Relaxed surfaces of SiSc4Te3 (R-3m)

Miller indices refer to the conventional cell with roughly a = 4.0 Å, c = 40.7 Å. A slab's termination, or an adsorbate's site, needn't be the most stable one. Unless it was free, the lattice is the bulk crystal's, which may come from another functional.

A (01-18) slab (16 Sc, 4 Si and 12 Te atoms), relaxed in r2SCAN+rVV10 with the first 16 atoms held:
32
Lattice="4.0559 0 0 0 16.4514 0 0 0 23.9242" pbc="T T F"
Sc 2.028 10.248 10.338
Te 0 0.226 10.518
Sc 2.028 2.301 10.531
Si 0 8.452 10.518
Te 0 12.495 10.47
Sc 2.028 14.603 10.506
Te 0 4.409 10.567
Sc 2.028 6.656 10.699
Sc 0 8.248 13.225
Sc 0 0.301 13.418
Si 2.028 6.452 13.406
Te 2.028 10.495 13.358
Sc 0 12.603 13.394
Te 2.028 14.678 13.406
Te 2.028 2.409 13.454
Sc 0 4.657 13.587
Te 2.028 2.254 7.383
Te 2.028 14.503 7.426
Te 2.028 6.388 7.476
Si 2.028 10.41 7.572
Sc 0 12.134 7.677
Sc 0 0.157 7.78
Sc 0 4.34 7.813
Sc 0 8.598 7.9
Sc 2.028 6.306 16.025
Sc 2.028 10.564 16.111
Sc 2.028 14.747 16.144
Sc 2.028 2.77 16.247
Si 0 4.494 16.352
Te 0 8.516 16.448
Te 0 0.401 16.498
Te 0 12.65 16.541

A (0 1 -1 11) slab (20 Sc, 5 Si and 15 Te atoms), relaxed in r2SCAN+rVV10 with the first 15 atoms held:
40
Lattice="4.0559 0 0 2.028 18.6759 0 0 0 27.1401" pbc="T T F"
Te 2.028 7.424 11.365
Sc 4.056 9.472 11.698
Te 2.028 11.549 12.059
Sc 4.056 13.749 12.537
Si 2.028 15.551 12.636
Sc 4.056 17.353 12.736
Te 4.056 0.877 13.214
Sc 2.028 2.955 13.575
Te 4.056 5.002 13.908
Sc 2.028 7.049 14.241
Te 4.056 9.127 14.603
Sc 2.028 11.327 15.081
Si 4.056 13.129 15.18
Sc 2.028 14.931 15.279
Te 4.056 17.131 15.758
Si 4.056 1.874 7.474
Sc 2.028 0.252 7.634
Te 4.056 5.829 7.808
Sc 2.028 3.614 7.954
Sc 2.028 7.766 8.636
Te 4.055 9.917 8.577
Sc 2.027 11.887 9.328
Te 4.055 13.972 9.284
Si 4.055 17.898 10.047
Sc 2.027 16.06 10.074
Sc 4.055 1.064 10.196
Te 2.028 3.328 10.75
Sc 4.056 5.458 10.798
Sc 4.055 0.478 16.341
Te 2.028 2.581 16.399
Sc 4.055 4.605 17.056
Te 2.028 6.73 17.226
Sc 4.056 9.034 17.43
Sc 4.056 12.555 17.741
Si 2.028 10.723 17.776
Te 2.028 14.636 18.494
Sc 4.056 16.7 18.481
Sc 2.027 2.105 19.15
Te 2.027 18.624 19.332
Te 4.055 3.999 19.831

A (0 1 -1 11) slab (40 Sc, 10 Si and 30 Te atoms), relaxed in r2SCAN+rVV10 with the first 30 atoms held:
80
Lattice="8.1118 0 0 2.028 18.6759 0 0 0 27.6184" pbc="T T F"
Sc 2.028 11.327 11.861
Sc 6.084 11.327 11.861
Si 4.056 13.129 11.96
Si 8.112 13.129 11.96
Sc 2.028 14.931 12.059
Sc 6.084 14.931 12.059
Te 4.056 17.131 12.537
Te 8.112 17.131 12.537
Sc 4.056 0.532 12.899
Sc 8.112 0.532 12.899
Te 2.028 2.58 13.232
Te 6.084 2.58 13.232
Sc 4.056 4.627 13.565
Sc 8.112 4.627 13.565
Te 2.028 6.705 13.926
Te 6.084 6.705 13.926
Sc 4.056 8.905 14.405
Sc 8.112 8.905 14.405
Si 2.028 10.707 14.504
Si 6.084 10.707 14.504
Sc 4.056 12.508 14.603
Sc 8.112 12.508 14.603
Te 2.028 14.708 15.081
Te 6.084 14.708 15.081
Sc 4.056 16.786 15.443
Sc 8.112 16.786 15.443
Te 4.056 0.157 15.775
Te 8.112 0.157 15.775
Sc 2.028 2.205 16.108
Sc 6.084 2.205 16.108
Te 6.083 3.686 7.217
Te 6.083 8.067 7.531
Te 2.027 7.486 7.747
Sc 4.448 5.86 8.075
Sc 7.719 5.86 8.076
Te 2.027 11.661 8.647
Sc 3.949 9.549 8.732
Sc 8.217 9.549 8.732
Te 6.084 11.611 8.736
Sc 4.08 13.699 9.399
Sc 8.087 13.701 9.399
Si 2.029 15.529 9.363
Si 6.082 15.55 9.364
Sc 4.047 17.219 9.714
Sc 8.12 17.218 9.721
Te 4.075 0.868 9.864
Te 8.094 0.872 9.863
Sc 6.081 3.057 10.037
Sc 2.031 2.8 10.485
Sc 6.084 7.125 10.547
Te 3.997 4.993 10.708
Te 8.17 4.991 10.708
Sc 2.027 7.193 10.745
Te 4.083 9.115 11.472
Te 8.085 9.116 11.472
Te 4.064 4.296 16.392
Te 8.104 4.296 16.393
Sc 2.028 6.517 16.88
Sc 6.084 6.563 16.959
Si 4.073 8.347 17.036
Si 8.095 8.347 17.036
Sc 6.085 10.209 17.062
Sc 2.028 10.135 17.305
Te 4.074 12.313 17.785
Te 8.095 12.318 17.789
Sc 2.032 14.355 17.815
Sc 6.081 14.373 17.808
Sc 2.052 18.497 18.489
Sc 6.061 18.487 18.488
Te 4.051 16.347 18.566
Te 8.117 16.364 18.553
Te 2.03 1.84 19.158
Te 6.082 1.799 19.179
Sc 4.138 4.118 19.204
Sc 8.03 4.117 19.205
Si 2.028 5.697 19.527
Sc 3.863 7.599 19.572
Sc 8.305 7.6 19.572
Si 6.084 5.929 19.654
Te 2.028 9.654 20.3

A (0 1 -1 11) slab (56 Sc, 14 Si and 42 Te atoms), relaxed in r2SCAN+rVV10 with the first 30 atoms held:
112
Lattice="8.1118 0 0 2.028 18.6759 0 0 0 32.7057" pbc="T T F"
Sc 4.056 8.905 14.405
Sc 8.112 8.905 14.405
Si 2.028 10.707 14.504
Si 6.084 10.707 14.504
Sc 4.056 12.508 14.603
Sc 8.112 12.508 14.603
Te 2.028 14.708 15.081
Te 6.084 14.708 15.081
Sc 4.056 16.786 15.443
Sc 8.112 16.786 15.443
Te 4.056 0.157 15.775
Te 8.112 0.157 15.775
Sc 2.028 2.205 16.108
Sc 6.084 2.205 16.108
Te 4.056 4.282 16.47
Te 8.112 4.282 16.47
Sc 2.028 6.482 16.948
Sc 6.084 6.482 16.948
Si 4.056 8.284 17.047
Si 8.112 8.284 17.047
Sc 2.028 10.086 17.146
Sc 6.084 10.086 17.146
Te 4.056 12.286 17.625
Te 8.112 12.286 17.625
Sc 2.028 14.364 17.986
Sc 6.084 14.364 17.986
Te 4.056 16.411 18.319
Te 8.112 16.411 18.319
Sc 2.028 18.458 18.652
Sc 6.084 18.458 18.652
Te 6.083 3.716 7.193
Te 6.084 8.091 7.508
Te 2.028 7.495 7.695
Sc 4.453 5.886 8.072
Sc 7.715 5.885 8.073
Te 2.028 11.683 8.639
Sc 3.946 9.56 8.707
Sc 8.221 9.56 8.708
Te 6.084 11.635 8.717
Sc 4.079 13.718 9.431
Sc 8.089 13.721 9.429
Si 2.03 15.542 9.396
Si 6.083 15.561 9.403
Te 4.076 0.858 9.823
Te 8.094 0.863 9.82
Sc 4.048 17.233 9.77
Sc 8.12 17.235 9.79
Sc 6.082 3.051 10.005
Sc 6.085 7.14 10.538
Sc 2.032 2.739 10.553
Te 3.984 4.981 10.698
Te 8.184 4.978 10.698
Sc 2.026 7.218 10.673
Te 4.081 9.129 11.452
Te 8.086 9.131 11.453
Sc 2.03 11.324 11.8
Sc 6.082 11.338 11.79
Si 4.052 13.128 12.003
Si 8.116 13.125 12.002
Sc 2.023 14.929 12.071
Sc 6.089 14.93 12.079
Te 4.056 17.128 12.604
Te 8.113 17.155 12.614
Sc 4.026 0.575 12.829
Sc 8.142 0.575 12.827
Te 6.085 2.61 13.107
Te 2.028 2.596 13.308
Sc 4.046 4.655 13.601
Sc 8.122 4.656 13.601
Te 2.028 6.725 13.811
Te 6.084 6.719 13.798
Te 2.028 1.863 19.022
Te 6.084 1.873 18.994
Sc 4.073 4.09 19.467
Sc 8.094 4.091 19.467
Si 2.028 5.885 19.557
Si 6.083 5.88 19.643
Sc 4.063 7.676 19.761
Sc 8.105 7.674 19.762
Te 2.023 9.904 20.087
Te 6.088 9.9 20.103
Sc 4.053 11.901 20.793
Sc 8.115 11.916 20.813
Te 2.036 13.962 20.78
Te 6.076 13.958 20.78
Sc 4.057 15.929 21.376
Sc 8.111 15.897 21.39
Te 2.029 18.056 21.472
Te 6.083 18.056 21.472
Sc 6.083 1.624 21.951
Sc 2.027 1.673 22.053
Si 4.038 3.471 22.095
Si 8.128 3.47 22.094
Sc 2.026 5.34 22.122
Sc 6.084 5.261 22.408
Sc 2.032 9.552 22.837
Te 4.034 7.468 22.864
Te 8.133 7.47 22.862
Sc 6.079 9.53 22.857
Sc 1.998 13.589 23.525
Sc 6.114 13.599 23.528
Te 8.107 11.448 23.793
Te 4.06 11.474 23.774
Te 4.054 15.561 24.341
Te 8.113 15.603 24.345
Sc 2.104 17.899 24.286
Sc 6.007 17.899 24.287
Si 6.083 0.814 24.602
Sc 4.25 2.716 24.632
Sc 7.917 2.716 24.632
Si 2.028 1.041 24.73
Te 6.084 4.767 25.377

A (01-15) slab (32 Sc, 8 Si and 24 Te atoms), relaxed in r2SCAN+rVV10:
64
Lattice="8.1118 0 0 2.028 14.7372 0 0 0 27.794" pbc="T T F"
Te 6.082 3.566 7.142
Te 8.11 13.929 7.818
Te 4.054 14.522 7.977
Sc 4.452 1.443 8.1
Sc 7.713 1.443 8.1
Sc 2.094 12.191 8.885
Sc 6.018 12.187 8.886
Si 4.054 10.468 9.109
Si 8.114 10.498 9.092
Te 4.066 6.609 9.668
Te 8.103 6.593 9.665
Sc 2.007 8.801 9.777
Sc 6.106 8.811 9.77
Sc 6.076 4.498 9.944
Sc 2.037 4.77 10.449
Te 3.982 2.559 10.631
Te 8.186 2.567 10.627
Sc 6.086 0.472 10.745
Sc 2.025 0.379 10.894
Te 2.007 13.164 11.559
Te 6.104 13.167 11.558
Sc 4.057 10.897 11.831
Sc 8.111 10.872 11.779
Si 2.034 9.174 12.39
Si 6.078 9.173 12.385
Sc 4.062 7.415 12.711
Sc 8.106 7.417 12.71
Te 6.085 5.191 12.96
Te 2.028 5.233 13.177
Sc 4.085 3.134 13.423
Sc 8.085 3.134 13.422
Te 2.027 1.113 13.922
Te 6.084 1.066 13.872
Sc 2.055 13.782 14.372
Sc 6.055 13.782 14.371
Te 8.111 11.684 14.617
Te 4.055 11.726 14.834
Sc 2.034 9.499 15.084
Sc 6.077 9.502 15.083
Si 4.062 7.743 15.409
Si 8.106 7.743 15.404
Sc 2.028 6.045 16.015
Sc 6.083 6.02 15.963
Te 4.036 3.75 16.236
Te 8.132 3.753 16.235
Sc 6.087 1.801 16.9
Sc 2.026 1.707 17.049
Te 6.158 14.357 17.163
Te 10.065 14.35 17.167
Sc 8.103 12.147 17.345
Sc 4.064 12.419 17.85
Sc 4.034 8.105 18.024
Sc 8.133 8.116 18.017
Te 2.036 10.324 18.129
Te 6.073 10.308 18.126
Si 2.025 6.418 18.702
Si 6.086 6.448 18.685
Sc 4.122 4.729 18.908
Sc 8.045 4.726 18.909
Sc 0.399 0.736 19.694
Sc 3.66 0.737 19.694
Te 6.085 2.395 19.817
Te 2.029 2.988 19.976
Te 4.058 13.35 20.652

A (0 1 -1 11) slab (40 Sc, 10 Si and 30 Te atoms), relaxed in r2SCAN+rVV10 with the first 26 atoms held:
80
Lattice="8.1118 0 0 2.028 18.6759 0 0 0 27.6184" pbc="T T F"
Te 4.056 5.722 11.843
Te 8.112 5.722 11.843
Sc 2.028 7.799 12.204
Sc 6.084 7.799 12.204
Te 4.056 9.847 12.537
Te 8.112 9.847 12.537
Sc 2.028 11.894 12.87
Sc 6.084 11.894 12.87
Te 4.056 13.971 13.232
Te 8.112 13.971 13.232
Sc 2.028 16.172 13.71
Sc 6.084 16.172 13.71
Si 4.056 17.973 13.809
Si 8.112 17.973 13.809
Sc 4.056 1.099 13.908
Sc 8.112 1.099 13.908
Te 2.028 3.299 14.387
Te 6.084 3.299 14.387
Sc 4.056 5.377 14.748
Sc 8.112 5.377 14.748
Te 2.028 7.424 15.081
Te 6.084 7.424 15.081
Sc 4.056 9.472 15.414
Sc 8.112 9.472 15.414
Te 2.028 11.549 15.775
Te 6.084 11.549 15.775
Te 8.112 14.919 7.356
Te 2.028 0.149 7.91
Te 6.084 0.236 8.046
Sc 1.971 16.845 8.08
Sc 6.14 16.844 8.08
Sc 4.03 2.285 8.729
Sc 8.138 2.286 8.729
Si 2.029 4.125 8.686
Si 6.083 4.105 8.682
Sc 4.066 5.806 9.03
Sc 8.102 5.802 9.031
Te 2.018 8.158 9.143
Te 6.094 8.159 9.139
Sc 4.054 10.15 9.816
Sc 8.113 10.206 9.816
Te 2.061 12.28 9.798
Te 6.051 12.278 9.797
Sc 8.111 14.28 10.258
Sc 4.057 14.342 10.385
Te 2.014 16.384 10.796
Te 6.097 16.385 10.796
Sc 4.056 18.581 11.141
Sc 8.112 18.586 11.145
Si 4.051 1.7 11.297
Si 8.117 1.7 11.296
Sc 2.028 3.493 11.379
Sc 6.084 3.496 11.378
Sc 4.056 13.775 16.24
Sc 8.112 13.777 16.239
Si 2.023 15.571 16.322
Si 6.088 15.571 16.322
Sc 4.056 17.361 16.473
Sc 8.112 17.366 16.478
Te 4.043 0.886 16.822
Te 8.125 0.887 16.823
Sc 6.083 2.929 17.233
Sc 2.029 2.991 17.36
Te 4.089 4.993 17.822
Te 8.079 4.991 17.821
Sc 2.027 7.065 17.802
Sc 6.086 7.121 17.802
Te 4.046 9.112 18.479
Te 8.122 9.113 18.475
Sc 2.038 11.469 18.587
Sc 6.073 11.465 18.589
Si 8.11 13.146 18.932
Si 4.057 13.166 18.937
Sc 2.002 14.985 18.89
Sc 6.11 14.986 18.89
Sc 0.057 0.426 19.539
Sc 3.999 0.427 19.539
Te 4.056 17.035 19.572
Te 8.112 17.122 19.709
Te 2.028 2.352 20.262

A (0 1 -1 14) slab (20 Sc, 5 Si and 15 Te atoms), relaxed in r2SCAN+rVV10 with the first 17 atoms held:
40
Lattice="4.0559 0 0 0 21.251 0 0 0 27.5745" pbc="T T F"
Sc 0 1.357 11.444
Te 0 13.894 11.921
Te 2.028 3.376 12.052
Sc 2.028 15.913 12.528
Sc 0 5.503 12.79
Si 2.028 7.28 13.104
Te 0 17.906 13.104
Sc 0 9.057 13.418
Sc 2.028 19.899 13.68
Te 2.028 11.184 14.156
Te 0 0.667 14.287
Sc 0 13.204 14.764
Sc 2.028 2.794 15.025
Si 0 4.571 15.34
Te 2.028 15.197 15.34
Sc 2.028 6.348 15.654
Sc 0 17.189 15.915
Te 0 19.62 7.392
Sc 2.028 0.159 8.252
Te 0 2.295 8.464
Sc 2.028 4.17 9.421
Te 0 6.207 9.641
Te 2.028 16.608 9.713
Sc 0 18.534 10.059
Sc 2.028 8.193 10.636
Si 0 10.01 10.828
Te 2.028 20.578 10.91
Sc 2.028 11.661 11.383
Te 2.028 19.191 16.43
Te 0 8.392 16.6
Sc 2.028 10.468 16.821
Sc 0 21.245 17.256
Si 2.028 1.82 17.616
Sc 0 3.458 17.691
Te 0 12.335 17.796
Sc 2.028 14.446 17.978
Te 0 16.335 18.905
Sc 2.028 18.538 19.161
Sc 2.028 0.552 19.908
Si 0 20.173 19.885

A (0 1 -1 17) slab (48 Sc, 12 Si and 36 Te atoms), relaxed in r2SCAN+rVV10 with the first 34 atoms held:
96
Lattice="8.1118 0 0 2.028 24.0644 0 0 0 26.7446" pbc="T T F"
Te 4.056 5.591 11.398
Te 8.112 5.591 11.398
Te 4.056 22.865 11.822
Te 8.112 22.865 11.822
Sc 4.056 14.43 11.907
Sc 8.112 14.43 11.907
Sc 2.028 7.522 12.156
Sc 6.084 7.522 12.156
Si 2.028 16.171 12.385
Si 6.084 16.171 12.385
Sc 4.056 0.755 12.614
Sc 8.112 0.755 12.614
Te 4.056 9.476 12.949
Te 8.112 9.476 12.949
Sc 4.056 17.911 12.863
Sc 8.112 17.911 12.863
Te 2.028 2.686 13.372
Te 6.084 2.686 13.372
Te 2.028 19.96 13.796
Te 6.084 19.96 13.796
Sc 2.028 11.525 13.882
Sc 6.084 11.525 13.882
Sc 4.056 4.616 14.131
Sc 8.112 4.616 14.131
Si 4.056 13.265 14.359
Si 8.112 13.265 14.359
Sc 4.056 21.914 14.588
Sc 8.112 21.914 14.588
Sc 2.028 15.005 14.837
Sc 6.084 15.005 14.837
Te 2.028 6.57 14.923
Te 6.084 6.57 14.923
Te 2.028 23.845 15.346
Te 6.084 23.845 15.346
Te 8.113 11.653 7.418
Te 2.019 4.837 7.821
Te 6.093 4.837 7.822
Sc 4.054 20.465 8.192
Sc 8.114 20.468 8.188
Si 6.083 22.09 8.349
Si 2.029 22.093 8.354
Sc 1.983 13.37 8.532
Sc 6.13 13.368 8.53
Te 4.057 15.359 8.712
Sc 4.056 6.547 8.801
Sc 8.111 6.582 8.814
Te 8.111 15.398 8.889
Sc 4.057 23.693 9.151
Sc 8.111 23.692 9.15
Te 2.056 8.637 9.293
Te 6.055 8.637 9.292
Te 4.056 1.725 9.759
Te 8.112 1.723 9.755
Sc 2.052 17.222 10.002
Sc 6.06 17.224 10
Sc 8.112 10.493 10.15
Sc 4.055 10.516 10.277
Si 4.055 19.024 10.365
Si 8.112 19.007 10.353
Sc 2.023 3.686 10.479
Sc 6.089 3.685 10.481
Sc 2.022 20.761 10.901
Sc 6.089 20.765 10.895
Te 2.017 12.399 11.111
Te 6.094 12.398 11.109
Te 4.045 17.037 15.635
Te 8.123 17.037 15.634
Sc 4.05 8.671 15.849
Sc 8.117 8.675 15.843
Sc 2.023 1.686 16.264
Sc 6.089 1.685 16.265
Si 2.028 10.428 16.391
Si 6.084 10.412 16.379
Sc 6.085 18.919 16.468
Sc 2.027 18.942 16.594
Sc 4.08 12.212 16.744
Sc 8.087 12.214 16.743
Te 4.056 3.646 16.985
Te 8.112 3.648 16.99
Te 4.085 20.798 17.452
Te 8.084 20.799 17.452
Sc 2.029 5.744 17.594
Sc 6.082 5.743 17.594
Te 2.029 14.038 17.855
Sc 2.028 22.854 17.931
Sc 6.084 22.889 17.944
Te 6.083 14.077 18.032
Sc 4.01 16.067 18.215
Sc 8.157 16.066 18.213
Si 4.056 7.346 18.396
Si 8.111 7.343 18.391
Sc 2.026 8.968 18.556
Sc 6.086 8.97 18.553
Te 2.019 0.534 18.923
Te 6.093 0.534 18.923
Te 2.026 17.782 19.326

A (0 1 -1 17) slab (24 Sc, 6 Si and 18 Te atoms), relaxed in r2SCAN+rVV10 with the first 26 atoms held:
48
Lattice="4.0559 0 0 2.028 24.0644 0 0 0 29.7602" pbc="T T F"
Si 2.028 10.36 11.876
Sc 2.028 19.009 12.105
Te 4.056 3.665 12.44
Sc 4.056 12.1 12.354
Te 4.056 20.939 12.863
Te 2.028 14.149 13.286
Sc 2.028 5.714 13.372
Sc 2.028 22.87 13.621
Si 4.056 7.455 13.85
Sc 4.056 16.103 14.079
Sc 2.028 9.195 14.328
Te 2.028 0.76 14.414
Te 2.028 18.034 14.837
Sc 4.056 2.809 15.346
Te 4.056 11.244 15.26
Sc 4.056 19.965 15.595
Si 2.028 4.549 15.824
Sc 2.028 13.198 16.053
Sc 4.056 6.29 16.302
Te 2.028 21.919 16.388
Te 4.056 15.129 16.811
Te 2.028 8.339 17.235
Sc 4.056 23.968 17.32
Sc 2.028 17.06 17.57
Si 4.056 1.644 17.798
Sc 4.056 10.293 18.027
Sc 4.056 14.745 7.7
Si 2.028 16.374 7.863
Sc 4.056 17.929 8.741
Te 2.028 20.111 9.203
Sc 2.028 11.665 9.618
Si 4.056 13.284 9.871
Sc 4.056 21.911 10.298
Sc 2.028 15.061 10.391
Te 2.028 23.997 10.659
Te 4.056 17.05 11.404
Sc 4.056 8.743 11.58
Sc 2.028 1.671 11.825
Sc 2.028 3.422 18.198
Te 4.056 18.947 18.25
Te 2.028 12.261 18.741
Te 4.056 5.296 19.374
Sc 2.028 7.307 19.782
Sc 4.056 14.205 19.801
Te 2.028 16.087 20.299
Te 4.056 9.08 20.907
Sc 2.028 11.189 21.312
Te 4.056 12.88 22.354

A (1 1 -2 18) slab (28 Sc, 7 Si and 21 Te atoms), relaxed in r2SCAN+rVV10 with the first 20 atoms held:
56
Lattice="7.025 0 0 2.3417 18.1925 0 0 0 25.7826" pbc="T T F"
Sc 4.683 10.929 11.021
Te 3.513 8.3 11.384
Si 4.683 17.396 11.384
Sc 2.342 5.67 11.746
Sc 3.513 15.019 11.973
Te 1.171 3.01 12.081
Te 2.342 12.233 12.194
Sc 7.025 0.224 12.302
Sc 8.196 9.573 12.529
Te 7.025 6.943 12.891
Si 8.196 16.04 12.891
Sc 5.854 4.314 13.254
Sc 7.025 13.662 13.48
Te 4.683 1.654 13.588
Te 5.854 10.876 13.702
Sc 5.854 17.061 13.81
Sc 4.683 8.216 14.037
Te 3.513 5.587 14.399
Si 4.683 14.683 14.399
Sc 2.342 2.958 14.761
Te 5.678 16.044 7.479
Sc 4.236 0.483 7.778
Te 3.478 10.994 8.161
Si 2.179 1.817 8.351
Sc 4.441 13.675 8.39
Te 1.182 5.816 8.927
Sc 2.179 8.516 8.999
Sc 3.53 17.587 9.027
Te 2.155 14.928 9.132
Sc 7.102 2.912 9.496
Sc 8.304 12.204 9.649
Te 6.874 9.709 9.737
Si 5.853 0.541 9.827
Sc 5.973 6.997 10.346
Sc 6.969 16.346 10.445
Te 4.679 4.411 10.489
Sc 3.478 1.597 10.752
Te 5.885 13.559 10.75
Te 1.14 0.328 15.032
Sc 3.547 12.289 15.031
Te 2.346 9.476 15.294
Sc 2.398 15.733 15.337
Sc 1.052 6.89 15.436
Te 7.176 4.178 16.046
Si 8.197 13.346 15.956
Sc 5.746 1.683 16.133
Sc 6.948 10.975 16.286
Te 7.212 17.151 16.651
Sc 4.846 5.371 16.784
Sc 5.837 14.492 16.755
Te 5.843 8.071 16.856
Sc 2.584 0.212 17.392
Si 4.846 12.07 17.431
Te 3.547 2.893 17.621
Sc 2.789 13.404 18.004
Te 3.689 16.035 18.304

A (0 1 -1 14) slab (20 Sc, 5 Si and 15 Te atoms), relaxed in r2SCAN+rVV10 with the first 15 atoms held:
40
Lattice="4.0559 0 0 0 21.251 0 0 0 25.8157" pbc="T T F"
Te 0 19.312 11.052
Te 2.028 8.795 11.183
Sc 2.028 0.081 11.659
Sc 0 10.922 11.921
Te 0 2.074 12.235
Si 2.028 12.699 12.235
Sc 0 14.476 12.549
Sc 2.028 4.066 12.811
Te 2.028 16.603 13.287
Te 0 6.086 13.418
Sc 0 18.622 13.895
Sc 2.028 8.213 14.156
Si 0 9.99 14.47
Te 2.028 20.615 14.47
Sc 2.028 11.767 14.785
Te 0 7.683 7.7
Sc 0 16.608 7.661
Si 2.028 18.244 7.676
Sc 0 19.915 8.331
Sc 2.028 9.508 8.498
Te 2.028 0.859 8.64
Te 0 11.611 8.729
Sc 0 2.741 9.569
Te 2.028 4.794 9.841
Sc 2.028 13.532 9.764
Si 0 15.357 9.954
Sc 2.028 17.146 10.333
Sc 0 6.774 10.471
Sc 0 1.404 15.174
Te 0 13.847 15.33
Te 2.028 3.435 15.751
Sc 2.028 15.771 16.097
Sc 0 5.693 16.219
Si 2.028 7.336 16.779
Te 0 17.72 16.903
Sc 0 9.161 16.96
Sc 2.028 19.869 17.129
Te 0 0.437 17.926
Te 2.028 11.211 17.939
Sc 0 13.24 17.98
